Relaxed crystal structures

Bi2W2O9 (Pbcn), relaxed in r2SCAN+rVV10:
{"group": "Pbcn", "cell": {"a": 23.67, "b": 5.399, "c": 5.402}, "sites": [["Bi", "8d", 0.196, 0.231, 0.1477], ["W", "8d", 0.0768, 0.2554, 0.6642], ["O", "4c", 0, 0.6911, 0.25], ["O", "8d", 0.066, 0.0503, 0.4124], ["O", "8d", 0.0882, 0.4604, 0.9983], ["O", "8d", 0.1525, 0.1836, 0.7216], ["O", "8d", 0.2502, 0.0082, 0.4209]]}
